Relaxed surfaces of TiN (Fm-3m)

Miller indices refer to the conventional cell with roughly a = 4.2 Å. A slab's termination, or an adsorbate's site, needn't be the most stable one. Unless it was free, the lattice is the bulk crystal's, which may come from another functional.

A (100) slab (4 N and 4 Ti atoms), relaxed in RPBE:
8
Lattice="3.0222 0 0 0 3.0222 0 0 0 21.111" pbc="T T F"
N 1.511 1.511 7.303
Ti 0 0 7.481
N 0 0 9.462
Ti 1.511 1.511 9.531
Ti 0 0 11.58
N 1.511 1.511 11.649
Ti 1.511 1.511 13.63
N 0 0 13.808

A (100) slab with N added as an adsorbate (17 N and 16 Ti atoms), relaxed in RPBE with the first 16 atoms held:
33
Lattice="6.0443 0 0 0 6.0443 0 0 0 21.111" pbc="T T F"
N 1.511 1.511 6.053
N 4.533 1.511 6.053
N 1.511 4.533 6.053
N 4.533 4.533 6.053
Ti 0 0 6.231
Ti 3.022 0 6.231
Ti 0 3.022 6.231
Ti 3.022 3.022 6.231
N 0 0 8.212
N 3.022 0 8.212
N 0 3.022 8.212
N 3.022 3.022 8.212
Ti 1.511 1.511 8.281
Ti 4.533 1.511 8.281
Ti 1.511 4.533 8.281
Ti 4.533 4.533 8.281
Ti 0 0.042 10.318
Ti 3.022 0.031 10.338
Ti 0 3 10.333
Ti 3.022 3.001 10.327
N 1.515 1.507 10.43
N 4.529 1.507 10.43
N 1.514 4.537 10.395
N 4.531 4.537 10.395
Ti 1.552 4.472 12.356
Ti 4.493 4.472 12.356
Ti 1.492 1.524 12.511
Ti 4.553 1.524 12.511
N 0 3.104 12.451
N 3.022 3.006 12.59
N 0 5.931 12.641
N 3.022 6.029 12.558
N 0 0.797 13.7

A (100) slab with N added as an adsorbate (17 N and 16 Ti atoms), relaxed in RPBE with the first 16 atoms held:
33
Lattice="6.0443 0 0 0 6.0443 0 0 0 21.111" pbc="T T F"
N 1.511 1.511 6.053
N 4.533 1.511 6.053
N 1.511 4.533 6.053
N 4.533 4.533 6.053
Ti 0 0 6.231
Ti 3.022 0 6.231
Ti 0 3.022 6.231
Ti 3.022 3.022 6.231
N 0 0 8.212
N 3.022 0 8.212
N 0 3.022 8.212
N 3.022 3.022 8.212
Ti 1.511 1.511 8.281
Ti 4.533 1.511 8.281
Ti 1.511 4.533 8.281
Ti 4.533 4.533 8.281
Ti 0.022 0.022 10.334
Ti 3.012 3.012 10.298
Ti 3.016 0.014 10.354
N 1.516 1.516 10.433
N 4.526 1.518 10.426
Ti 0.014 3.016 10.354
N 1.518 4.526 10.426
N 4.523 4.523 10.399
Ti 4.458 4.458 12.363
N 6.004 6.004 12.374
Ti 1.51 1.51 12.512
Ti 4.523 1.53 12.454
N 6.023 3.05 12.545
Ti 1.53 4.523 12.454
N 3.05 6.023 12.545
N 3.002 3.002 12.586
N 0.298 0.298 13.669
